Relaxed structures: P61 In2Se3(10-10) on P63/mmc MoTe2(0001)

1 cell of In2Se3(10-10) on 12 of MoTe2(0001), with [1-210] along [11-20]; the film is strained by −1.6% and −4.6% in the plane and +3.0% along its normal. The learned potential PET-MAD placed the film on the substrate, for up to three pairs of terminations. DFT then relaxed up to 6 Å on each side of the interface, with the rest of the substrate held and the rest of the film rigid, and the same atoms of each slab alone.

The interface (48 In, 48 Mo, 72 Se and 96 Te atoms), relaxed in r2SCAN+rVV10:
264
Lattice="-7.0916 0 0 0 -18.4246 0 0 0 67.2" pbc="T T F"
Te -5.324 -17.401 7.29
Te -1.778 -17.401 7.29
Te -3.551 -14.33 7.29
Te -0.005 -14.33 7.29
Te -5.324 -11.259 7.29
Te -1.778 -11.259 7.29
Te -3.551 -8.189 7.29
Te -0.005 -8.189 7.29
Te -5.324 -5.118 7.29
Te -1.778 -5.118 7.29
Te -3.551 -2.047 7.29
Te -0.005 -2.047 7.29
Mo -3.553 -16.377 9.079
Mo -0.007 -16.377 9.079
Mo -5.326 -13.306 9.079
Mo -1.78 -13.306 9.079
Mo -3.553 -10.235 9.079
Mo -0.007 -10.235 9.079
Mo -5.326 -7.164 9.079
Mo -1.78 -7.164 9.079
Mo -3.553 -4.094 9.079
Mo -0.007 -4.094 9.079
Mo -5.326 -1.023 9.079
Mo -1.78 -1.023 9.079
Te -5.325 -17.401 10.873
Te -1.779 -17.401 10.873
Te -3.552 -14.33 10.873
Te -0.006 -14.33 10.873
Te -5.325 -11.26 10.873
Te -1.779 -11.26 10.873
Te -3.552 -8.189 10.873
Te -0.006 -8.189 10.873
Te -5.325 -5.118 10.873
Te -1.779 -5.118 10.873
Te -3.552 -2.047 10.873
Te -0.006 -2.047 10.873
Te -3.546 -16.377 14.351
Te 0 -16.377 14.351
Te -5.319 -13.307 14.351
Te -1.773 -13.307 14.351
Te -3.546 -10.236 14.351
Te 0 -10.236 14.351
Te -5.319 -7.165 14.351
Te -1.773 -7.165 14.351
Te -3.546 -4.094 14.351
Te 0 -4.094 14.351
Te -5.319 -1.024 14.351
Te -1.773 -1.024 14.351
Mo -5.319 -17.401 16.146
Mo -1.773 -17.401 16.146
Mo -3.546 -14.33 16.146
Mo 0 -14.33 16.146
Mo -5.319 -11.259 16.146
Mo -1.773 -11.259 16.146
Mo -3.546 -8.189 16.146
Mo 0 -8.189 16.146
Mo -5.319 -5.118 16.146
Mo -1.773 -5.118 16.146
Mo -3.546 -2.047 16.146
Mo 0 -2.047 16.146
Te -3.546 -16.377 17.942
Te 0 -16.377 17.942
Te -5.319 -13.307 17.942
Te -1.773 -13.307 17.942
Te -3.546 -10.236 17.942
Te 0 -10.236 17.942
Te -5.319 -7.165 17.942
Te -1.773 -7.165 17.942
Te -3.546 -4.094 17.942
Te 0 -4.094 17.942
Te -5.319 -1.024 17.942
Te -1.773 -1.024 17.942
Te -5.319 -17.401 21.471
Te -1.773 -17.401 21.471
Te -3.546 -14.33 21.471
Te 0 -14.33 21.471
Te -5.319 -11.259 21.471
Te -1.773 -11.259 21.471
Te -3.546 -8.189 21.471
Te 0 -8.189 21.471
Te -5.319 -5.118 21.471
Te -1.773 -5.118 21.471
Te -3.546 -2.047 21.471
Te 0 -2.047 21.471
Mo -3.546 -16.377 23.266
Mo 0 -16.377 23.266
Mo -5.319 -13.307 23.266
Mo -1.773 -13.307 23.266
Mo -3.546 -10.236 23.266
Mo 0 -10.236 23.266
Mo -5.319 -7.165 23.266
Mo -1.773 -7.165 23.266
Mo -3.546 -4.094 23.266
Mo 0 -4.094 23.266
Mo -5.319 -1.024 23.266
Mo -1.773 -1.024 23.266
Te -5.319 -17.401 25.061
Te -1.773 -17.401 25.061
Te -3.546 -14.33 25.061
Te 0 -14.33 25.061
Te -5.319 -11.259 25.061
Te -1.773 -11.259 25.061
Te -3.546 -8.189 25.061
Te 0 -8.189 25.061
Te -5.319 -5.118 25.061
Te -1.773 -5.118 25.061
Te -3.546 -2.047 25.061
Te 0 -2.047 25.061
Te -7.069 -16.398 28.537
Te -3.517 -16.414 28.527
Te -5.308 -13.322 28.508
Te -1.758 -13.334 28.498
Te -7.061 -10.242 28.5
Te -3.526 -10.248 28.493
Te -5.301 -7.167 28.525
Te -1.744 -7.178 28.519
Te -7.055 -4.099 28.56
Te -3.514 -4.115 28.554
Te -1.747 -1.056 28.562
Te -5.294 -1.047 28.564
Mo -5.29 -17.406 30.334
Mo -1.744 -17.424 30.337
Mo -3.535 -14.352 30.294
Mo -7.08 -14.333 30.311
Mo -5.294 -11.269 30.295
Mo -1.746 -11.278 30.273
Mo -7.068 -8.21 30.314
Mo -3.527 -8.209 30.294
Mo -1.732 -5.151 30.333
Mo -5.287 -5.141 30.348
Mo -7.066 -2.057 30.368
Mo -3.521 -2.074 30.359
Te -7.067 -16.358 32.115
Te -3.509 -16.381 32.11
Te -5.295 -13.303 32.093
Te -1.781 -13.31 32.075
Te -7.077 -10.267 32.094
Te -3.502 -10.262 32.072
Te -5.289 -7.212 32.115
Te -1.764 -7.22 32.108
Te -7.065 -4.119 32.136
Te -3.491 -4.149 32.124
Te -5.282 -1.005 32.136
Te -1.763 -1.041 32.145
Se -5.109 -10.053 35.355
Se -0.237 -6.33 35.364
Se -4.527 -3.074 35.37
Se -0.322 -18.13 35.466
Se -0.744 -13.155 35.538
Se -4.519 -15.114 35.553
In -5.393 -12.505 36.002
In -6.772 -4.002 35.995
In -5.085 -0.71 35.959
In -7.082 -15.518 36.084
Se -4.008 -6.595 37.343
Se -1.394 -9.463 37.481
In -4.052 -9.314 37.532
In -1.407 -6.831 37.571
Se -1.423 -2.962 37.581
In -3.509 -15.312 37.945
In -1.323 -0.152 37.935
Se -3.909 -18.217 37.975
Se -3.701 -12.498 38.074
Se -1.049 -15.873 38.462
Se -4.599 -3.609 39.62
Se -0.589 -12.48 39.723
In -0.415 -9.847 39.848
In -4.974 -6.424 39.775
Se -0.491 -6.128 39.898
In -0.098 -3.3 39.86
Se -5.153 -15.608 39.992
Se -4.992 -9.267 39.996
Se -6.897 -0.547 40.043
In -5.197 -12.981 40.088
Se -3.77 -18.416 41.91
Se -1.87 -9.746 41.989
Se -3.529 -6.363 42.015
In -3.683 -3.75 42.04
Se -1.202 -15.34 42.055
In -1.306 -0.668 42.145
In -1.583 -12.516 42.181
In -3.797 -15.601 42.251
Se -1.157 -3.283 42.293
Se -4.158 -12.822 42.412
Se -0.429 -6.671 43.805
Se -4.878 -9.43 43.956
In -0.425 -9.45 44.143
In -4.965 -6.81 44.112
Se -5.075 -3.053 44.091
In -4.801 -0.241 44.314
In -0.262 -16.018 44.35
Se -0.154 -12.264 44.37
Se -0.351 -0.213 44.509
Se -4.797 -15.885 44.653
Se -1.065 -3.616 46.053
Se -4.068 -12.498 46.169
In -1.427 -6.39 46.209
In -3.92 -9.881 46.32
In -3.64 -3.304 46.28
Se -1.698 -15.573 46.448
In -1.541 -12.96 46.425
Se -4.024 -6.126 46.406
Se -1.455 -9.205 46.549
Se -3.36 -0.536 46.471
Se -0.224 -18.416 48.337
Se -5.416 -9.746 48.416
Se -7.075 -6.363 48.442
Se -4.747 -15.34 48.482
In -0.137 -3.75 48.467
In -5.128 -12.516 48.608
In -4.852 -0.668 48.572
In -0.251 -15.601 48.678
Se -4.703 -3.283 48.72
Se -0.613 -12.822 48.839
Se -3.974 -6.671 50.232
Se -1.332 -9.43 50.383
In -1.419 -6.81 50.539
Se -1.529 -3.053 50.518
In -3.971 -9.45 50.57
In -1.256 -0.241 50.741
In -3.807 -16.018 50.777
Se -3.7 -12.264 50.797
Se -3.897 -0.213 50.936
Se -1.251 -15.885 51.08
Se -4.611 -3.616 52.48
Se -0.522 -12.498 52.596
In -4.972 -6.39 52.636
In -0.374 -9.881 52.747
In -0.094 -3.304 52.707
Se -0.478 -6.126 52.832
Se -5.244 -15.573 52.875
In -5.087 -12.96 52.852
Se -6.905 -0.536 52.898
Se -5 -9.205 52.976
Se -1.873 -9.771 54.835
In -3.561 -3.777 54.794
Se -3.597 -6.406 54.881
Se -1.194 -15.341 55.02
In -1.585 -12.532 55.024
In -1.264 -0.616 55.047
Se -3.787 -0.054 54.957
In -3.803 -15.65 55.125
Se -1.086 -3.256 55.162
Se -4.174 -12.832 55.271
Se -0.6 -6.672 56.37
Se -4.842 -9.089 56.783
Se -5.059 -3.309 56.809
In -0.336 -9.366 56.935
In -5.256 -6.076 56.913
Se -0.334 -12.17 57.332
In -0.303 -16.028 57.374
Se -0.284 -0.234 57.412
In -4.707 -0.08 57.443
Se -4.781 -15.791 57.561
In -1.681 -6.307 58.734
In -3.668 -9.911 58.824
In -2.092 -13.204 58.913
In -3.386 -3.314 58.909
Se -4.254 -5.98 59.305
Se -1.351 -8.894 59.395
Se -0.949 -3.987 59.411
Se -1.48 -15.508 59.58
Se -3.763 -0.901 59.636
Se -4.112 -12.105 59.948

The strained slab of P61 In2Se3(10-10) alone (48 In and 72 Se atoms), relaxed in r2SCAN+rVV10:
120
Lattice="-7.0916 0 0 0 -18.4246 0 0 0 38.4" pbc="T T F"
Se -4.645 -2.53 6.675
Se -0.611 -13.409 6.876
Se -7.075 -6.148 7.135
Se -5.303 -9.877 7.173
Se -0.597 -18.252 7.277
Se -4.588 -16.076 7.313
In -6.525 -3.785 7.756
In -5.074 -0.257 7.754
In -0.113 -15.703 7.852
In -5.784 -12.207 7.949
Se -3.894 -6.471 9.099
Se -1.407 -9.405 9.218
In -4.039 -9.141 9.236
In -1.273 -6.723 9.251
Se -1.339 -3.045 9.348
Se -3.853 -12.872 9.542
In -3.715 -15.823 9.78
In -1.429 -0.24 9.754
Se -3.995 -0.177 10.127
Se -1.175 -15.878 10.235
Se -0.56 -12.429 11.449
Se -4.595 -3.62 11.377
In -4.93 -6.406 11.519
In -0.406 -9.78 11.595
In -0.086 -3.317 11.633
Se -4.95 -9.3 11.693
Se -0.439 -6.202 11.663
In -5.152 -13.005 11.785
Se -6.914 -0.551 11.807
Se -5.308 -15.625 11.853
Se -1.867 -9.756 13.737
Se -3.768 -0.001 13.659
Se -1.199 -15.35 13.803
Se -3.526 -6.372 13.763
In -3.68 -3.759 13.788
In -1.58 -12.526 13.929
In -1.304 -0.677 13.893
In -3.794 -15.611 13.999
Se -1.155 -3.292 14.042
Se -4.156 -12.832 14.16
Se -0.426 -6.681 15.553
Se -4.875 -9.439 15.704
Se -5.072 -3.062 15.839
In -0.423 -9.46 15.892
In -4.963 -6.819 15.861
In -0.259 -16.028 16.099
Se -0.151 -12.274 16.119
In -4.799 -0.251 16.062
Se -0.348 -0.223 16.258
Se -4.794 -15.894 16.401
Se -1.063 -3.625 17.802
Se -4.066 -12.507 17.918
In -1.424 -6.399 17.957
In -3.638 -3.314 18.028
In -3.917 -9.89 18.068
Se -1.696 -15.582 18.197
In -1.538 -12.97 18.174
Se -4.021 -6.135 18.154
Se -3.357 -0.546 18.22
Se -1.452 -9.215 18.297
Se -0.222 -0.001 20.086
Se -4.745 -15.35 20.23
Se -5.413 -9.756 20.164
Se -7.072 -6.372 20.19
In -0.134 -3.759 20.215
In -4.849 -0.677 20.32
In -0.248 -15.611 20.426
In -5.126 -12.526 20.356
Se -4.7 -3.292 20.469
Se -0.61 -12.832 20.587
Se -3.972 -6.681 21.98
Se -1.33 -9.439 22.131
In -3.968 -9.46 22.319
In -1.417 -6.819 22.288
Se -1.527 -3.062 22.266
In -3.805 -16.028 22.526
Se -3.697 -12.274 22.545
In -1.253 -0.251 22.489
Se -3.894 -0.223 22.685
Se -1.248 -15.894 22.828
Se -4.609 -3.625 24.229
Se -0.52 -12.507 24.345
In -4.97 -6.399 24.384
In -0.371 -9.89 24.495
In -0.092 -3.314 24.455
Se -5.242 -15.582 24.623
In -5.084 -12.97 24.601
Se -0.475 -6.135 24.581
Se -6.903 -0.546 24.646
Se -4.998 -9.215 24.724
In -3.558 -3.786 26.542
Se -1.871 -9.781 26.583
Se -3.595 -6.415 26.629
Se -3.784 -0.063 26.706
Se -1.191 -15.35 26.769
In -1.582 -12.542 26.773
In -1.261 -0.625 26.795
In -3.8 -15.66 26.873
Se -1.084 -3.265 26.91
Se -4.172 -12.841 27.02
Se -0.597 -6.681 28.119
Se -4.84 -9.098 28.531
Se -5.056 -3.318 28.557
In -0.334 -9.376 28.684
In -5.253 -6.085 28.662
In -0.3 -16.038 29.122
Se -0.331 -12.179 29.08
Se -0.281 -0.244 29.16
In -4.704 -0.09 29.192
Se -4.779 -15.8 29.309
In -1.678 -6.317 30.482
In -3.665 -9.921 30.572
In -2.09 -13.213 30.661
In -3.383 -3.324 30.658
Se -1.348 -8.903 31.144
Se -4.251 -5.989 31.053
Se -0.947 -3.996 31.16
Se -1.477 -15.518 31.328
Se -3.761 -0.911 31.385
Se -4.109 -12.115 31.696

The interface (48 In, 48 Mo, 72 Se and 96 Te atoms), relaxed in r2SCAN+rVV10:
264
Lattice="-7.0916 0 0 0 -18.4246 0 0 0 67.2" pbc="T T F"
Te -5.324 -17.401 6.693
Te -1.778 -17.401 6.693
Te -3.551 -14.33 6.693
Te -0.005 -14.33 6.693
Te -5.324 -11.259 6.693
Te -1.778 -11.259 6.693
Te -3.551 -8.189 6.693
Te -0.005 -8.189 6.693
Te -5.324 -5.118 6.693
Te -1.778 -5.118 6.693
Te -3.551 -2.047 6.693
Te -0.005 -2.047 6.693
Mo -3.553 -16.377 8.483
Mo -0.007 -16.377 8.483
Mo -5.326 -13.306 8.483
Mo -1.78 -13.306 8.483
Mo -3.553 -10.235 8.483
Mo -0.007 -10.235 8.483
Mo -5.326 -7.164 8.483
Mo -1.78 -7.164 8.483
Mo -3.553 -4.094 8.483
Mo -0.007 -4.094 8.483
Mo -5.326 -1.023 8.483
Mo -1.78 -1.023 8.483
Te -5.325 -17.401 10.277
Te -1.779 -17.401 10.277
Te -3.552 -14.33 10.277
Te -0.006 -14.33 10.277
Te -5.325 -11.26 10.277
Te -1.779 -11.26 10.277
Te -3.552 -8.189 10.277
Te -0.006 -8.189 10.277
Te -5.325 -5.118 10.277
Te -1.779 -5.118 10.277
Te -3.552 -2.047 10.277
Te -0.006 -2.047 10.277
Te -3.546 -16.377 13.755
Te 0 -16.377 13.755
Te -5.319 -13.307 13.755
Te -1.773 -13.307 13.755
Te -3.546 -10.236 13.755
Te 0 -10.236 13.755
Te -5.319 -7.165 13.755
Te -1.773 -7.165 13.755
Te -3.546 -4.094 13.755
Te 0 -4.094 13.755
Te -5.319 -1.024 13.755
Te -1.773 -1.024 13.755
Mo -5.319 -17.401 15.55
Mo -1.773 -17.401 15.55
Mo -3.546 -14.33 15.55
Mo 0 -14.33 15.55
Mo -5.319 -11.259 15.55
Mo -1.773 -11.259 15.55
Mo -3.546 -8.189 15.55
Mo 0 -8.189 15.55
Mo -5.319 -5.118 15.55
Mo -1.773 -5.118 15.55
Mo -3.546 -2.047 15.55
Mo 0 -2.047 15.55
Te -3.546 -16.377 17.345
Te 0 -16.377 17.345
Te -5.319 -13.307 17.345
Te -1.773 -13.307 17.345
Te -3.546 -10.236 17.345
Te 0 -10.236 17.345
Te -5.319 -7.165 17.345
Te -1.773 -7.165 17.345
Te -3.546 -4.094 17.345
Te 0 -4.094 17.345
Te -5.319 -1.024 17.345
Te -1.773 -1.024 17.345
Te -5.319 -17.401 20.874
Te -1.773 -17.401 20.874
Te -3.546 -14.33 20.874
Te 0 -14.33 20.874
Te -5.319 -11.259 20.874
Te -1.773 -11.259 20.874
Te -3.546 -8.189 20.874
Te 0 -8.189 20.874
Te -5.319 -5.118 20.874
Te -1.773 -5.118 20.874
Te -3.546 -2.047 20.874
Te 0 -2.047 20.874
Mo -3.546 -16.377 22.67
Mo 0 -16.377 22.67
Mo -5.319 -13.307 22.67
Mo -1.773 -13.307 22.67
Mo -3.546 -10.236 22.67
Mo 0 -10.236 22.67
Mo -5.319 -7.165 22.67
Mo -1.773 -7.165 22.67
Mo -3.546 -4.094 22.67
Mo 0 -4.094 22.67
Mo -5.319 -1.024 22.67
Mo -1.773 -1.024 22.67
Te -5.319 -17.401 24.465
Te -1.773 -17.401 24.465
Te -3.546 -14.33 24.465
Te 0 -14.33 24.465
Te -5.319 -11.259 24.465
Te -1.773 -11.259 24.465
Te -3.546 -8.189 24.465
Te 0 -8.189 24.465
Te -5.319 -5.118 24.465
Te -1.773 -5.118 24.465
Te -3.546 -2.047 24.465
Te 0 -2.047 24.465
Te -3.569 -16.352 27.947
Te -0.007 -16.345 27.946
Te -5.323 -7.209 27.928
Te -1.787 -7.198 27.933
Te -7.088 -4.141 27.878
Te -3.543 -4.099 27.902
Te -5.332 -1.013 27.894
Te -1.789 -1.002 27.909
Te -5.335 -13.298 27.985
Te -1.785 -13.303 27.988
Te -3.557 -10.258 27.98
Te -0.014 -10.262 27.974
Mo -5.338 -17.409 29.729
Mo -1.782 -17.372 29.719
Mo -3.554 -8.197 29.747
Mo -0.014 -8.199 29.735
Mo -5.311 -5.143 29.689
Mo -1.769 -5.131 29.696
Mo -0.005 -2.089 29.655
Mo -3.568 -2.037 29.694
Mo -3.565 -14.329 29.772
Mo -0.01 -14.328 29.78
Mo -5.332 -11.26 29.784
Mo -1.785 -11.262 29.784
Te -1.738 -1.02 31.429
Te -3.566 -16.388 31.536
Te -0.013 -16.393 31.543
Te -5.335 -7.168 31.523
Te -1.778 -7.154 31.537
Te -7.07 -4.135 31.465
Te -3.543 -4.088 31.462
Te -5.38 -1.07 31.455
Te -5.331 -13.303 31.582
Te -1.791 -13.309 31.578
Te -3.558 -10.22 31.574
Te -0.014 -10.218 31.571
Se -3.837 -0.536 34.425
Se -4.038 -5.507 34.543
In -1.245 -0.484 34.536
Se -0.935 -3.022 34.688
In -3.56 -3.145 35.286
Se -0.222 -17.453 36.331
Se -4.073 -15.497 36.389
Se -7.081 -12.372 36.423
Se -4.402 -9.393 36.545
Se -0.162 -6.25 36.648
In -4.644 -6.876 36.66
In -4.75 -18.141 36.783
In -6.548 -14.793 36.801
In -6.997 -3.713 37.002
Se -4.815 -2.488 37.446
Se -3.425 -12.277 38.709
Se -3.133 -18.169 38.842
In -3.111 -15.457 38.855
In -0.839 -12.493 38.862
Se -0.915 -9.119 38.882
Se -1.589 -3.42 38.891
In -3.585 -9.248 38.964
Se -3.87 -6.46 39.128
In -1.28 -6.295 39.051
Se -0.541 -15.22 39.155
Se -0.026 -0.318 40.602
Se -4.475 -3.077 40.753
Se -4.673 -15.124 40.888
In -0.023 -3.097 40.941
In -4.563 -0.457 40.91
In -4.399 -12.313 41.111
In -6.951 -9.665 41.148
Se -6.843 -5.911 41.167
Se -7.04 -12.285 41.306
Se -4.394 -9.532 41.45
Se -0.663 -15.688 42.851
Se -3.666 -6.145 42.967
In -1.024 -0.037 43.006
In -3.238 -15.376 43.077
In -3.517 -3.528 43.117
Se -3.621 -18.198 43.203
Se -1.296 -9.22 43.245
In -1.139 -6.607 43.223
Se -2.957 -12.608 43.268
Se -1.052 -2.852 43.346
Se -6.913 -12.063 45.135
Se -5.013 -3.393 45.213
Se -6.672 -0.01 45.239
In -6.826 -15.821 45.264
Se -4.345 -8.987 45.279
In -4.449 -12.739 45.369
In -4.726 -6.163 45.405
Se -4.3 -15.355 45.517
In -6.94 -9.248 45.475
Se -0.21 -6.469 45.636
Se -3.572 -0.318 47.029
Se -0.93 -3.077 47.18
Se -1.127 -15.124 47.315
In -1.017 -0.457 47.337
In -3.569 -3.097 47.367
In -0.853 -12.313 47.538
In -3.405 -9.665 47.575
Se -3.297 -5.911 47.594
Se -3.494 -12.285 47.733
Se -0.849 -9.532 47.877
Se -4.209 -15.688 49.278
Se -0.12 -6.145 49.393
In -4.57 -0.037 49.433
In -6.784 -15.376 49.504
In -7.063 -3.528 49.544
Se -0.075 -18.198 49.63
In -4.684 -6.607 49.649
Se -6.503 -12.608 49.695
Se -4.842 -9.22 49.672
Se -4.598 -2.852 49.773
Se -3.368 -12.063 51.561
Se -1.467 -3.393 51.64
In -3.28 -15.821 51.691
Se -0.799 -8.987 51.706
Se -3.126 -0.01 51.666
In -0.904 -12.739 51.796
In -1.18 -6.163 51.832
Se -0.755 -15.355 51.944
In -3.394 -9.248 51.902
Se -3.756 -6.469 52.063
Se -0.026 -0.318 53.456
Se -4.475 -3.077 53.607
Se -4.673 -15.124 53.742
In -0.023 -3.097 53.794
In -4.563 -0.457 53.764
In -4.399 -12.313 53.965
In -6.951 -9.665 54.001
Se -6.843 -5.911 54.021
Se -7.04 -12.285 54.16
Se -4.394 -9.532 54.304
Se -3.864 -6.025 55.695
In -0.807 -18.286 55.898
Se -0.578 -15.568 55.873
In -3.172 -15.487 55.875
Se -3.472 -18.321 56.005
In -3.553 -3.288 56.023
Se -2.904 -12.622 56.072
Se -1.262 -8.951 56.07
In -1.301 -6.187 56.081
Se -0.981 -3.166 56.212
Se -6.779 -11.833 57.557
In -4.543 -12.975 58.003
In -5.046 -5.543 57.977
In -6.768 -9.059 58.163
Se -4.279 -15.503 58.276
Se -4.226 -8.318 58.339
Se -7.064 -0.21 58.269
In -6.897 -16.105 58.366
Se -4.553 -3.127 58.381
Se -0.337 -6.373 58.542
In -0.837 -12.514 59.789
In -3.022 -9.84 59.873
Se -3.515 -12.279 60.34
Se -0.396 -14.844 60.56
Se -0.571 -9.839 60.603

The strained slab of P61 In2Se3(10-10) alone (48 In and 72 Se atoms), relaxed in r2SCAN+rVV10:
120
Lattice="-7.0916 0 0 0 -18.4246 0 0 0 40.32" pbc="T T F"
Se -4.086 -5.571 7.041
Se -3.857 -0.598 7.005
Se -0.918 -3.029 7.264
In -1.403 -0.595 7.727
In -3.597 -3.258 7.826
Se -4.097 -15.563 9.108
Se -0.2 -17.489 9.25
Se -6.992 -12.314 9.242
In -4.601 -6.843 9.245
Se -4.414 -9.369 9.271
Se -0.147 -6.269 9.336
In -4.755 -18.256 9.449
In -6.986 -3.741 9.611
In -6.484 -14.723 9.654
Se -4.75 -2.582 10.057
Se -3.465 -12.257 11.405
Se -3.141 -18.195 11.529
Se -1.534 -3.375 11.539
In -3.125 -15.489 11.565
In -0.901 -12.458 11.605
Se -0.945 -9.08 11.603
In -3.619 -9.148 11.676
Se -3.86 -6.374 11.739
In -1.261 -6.262 11.738
Se -0.58 -15.187 11.94
Se -0.033 -0.281 13.307
Se -4.482 -3.039 13.458
Se -4.679 -15.087 13.593
In -0.03 -3.06 13.645
In -4.569 -0.42 13.615
In -4.406 -12.275 13.816
In -6.957 -9.628 13.852
Se -6.85 -5.874 13.872
Se -7.047 -12.248 14.011
Se -4.401 -9.495 14.155
Se -0.67 -15.65 15.555
Se -3.672 -6.107 15.671
In -1.031 0 15.711
In -3.244 -15.338 15.782
In -3.524 -3.49 15.822
Se -3.628 -18.16 15.908
In -1.145 -6.57 15.927
Se -2.964 -12.571 15.973
Se -1.303 -9.183 15.95
Se -1.059 -2.815 16.051
Se -6.92 -12.026 17.839
Se -6.679 -18.397 17.944
Se -5.02 -3.356 17.918
In -6.833 -15.784 17.969
Se -4.352 -8.95 17.984
In -4.456 -12.702 18.074
In -4.733 -6.126 18.11
Se -4.307 -15.317 18.222
In -6.947 -9.211 18.18
Se -0.217 -6.432 18.341
Se -3.579 -0.281 19.734
Se -0.936 -3.039 19.885
Se -1.133 -15.087 20.02
In -1.024 -0.42 20.041
In -3.575 -3.06 20.072
In -0.86 -12.275 20.243
In -3.412 -9.628 20.279
Se -3.304 -5.874 20.299
Se -3.501 -12.248 20.438
Se -0.855 -9.495 20.582
Se -4.216 -15.65 21.982
Se -0.127 -6.107 22.098
In -4.577 0 22.138
In -6.79 -15.338 22.209
In -7.07 -3.49 22.249
Se -0.082 -18.16 22.334
Se -6.51 -12.571 22.4
Se -4.849 -9.183 22.377
In -4.691 -6.57 22.354
Se -4.605 -2.815 22.478
Se -3.374 -12.026 24.266
Se -1.474 -3.356 24.345
Se -3.133 -18.397 24.371
In -3.287 -15.784 24.396
Se -0.806 -8.95 24.411
In -0.91 -12.702 24.501
In -1.187 -6.126 24.537
Se -0.761 -15.317 24.649
In -3.401 -9.211 24.607
Se -3.763 -6.432 24.767
Se -0.033 -0.281 26.161
Se -4.482 -3.039 26.312
Se -4.679 -15.087 26.447
In -0.03 -3.06 26.499
In -4.569 -0.42 26.468
In -4.406 -12.275 26.67
In -6.957 -9.628 26.706
Se -6.85 -5.874 26.726
Se -7.047 -12.248 26.865
Se -4.401 -9.495 27.009
Se -3.87 -5.988 28.4
In -0.814 -18.249 28.603
Se -0.584 -15.53 28.578
In -3.179 -15.45 28.58
Se -3.479 -18.283 28.71
In -3.559 -3.251 28.728
Se -2.911 -12.585 28.777
Se -1.269 -8.913 28.775
In -1.308 -6.15 28.786
Se -0.988 -3.129 28.917
Se -6.786 -11.795 30.262
In -4.55 -12.938 30.708
In -5.053 -5.506 30.682
In -6.775 -9.022 30.868
Se -4.285 -15.466 30.981
Se -4.232 -8.28 31.044
Se -7.07 -0.173 30.974
In -6.904 -16.067 31.071
Se -4.559 -3.09 31.086
Se -0.344 -6.336 31.247
In -0.844 -12.476 32.494
In -3.029 -9.803 32.577
Se -3.521 -12.242 33.044
Se -0.403 -14.807 33.264
Se -0.578 -9.802 33.308
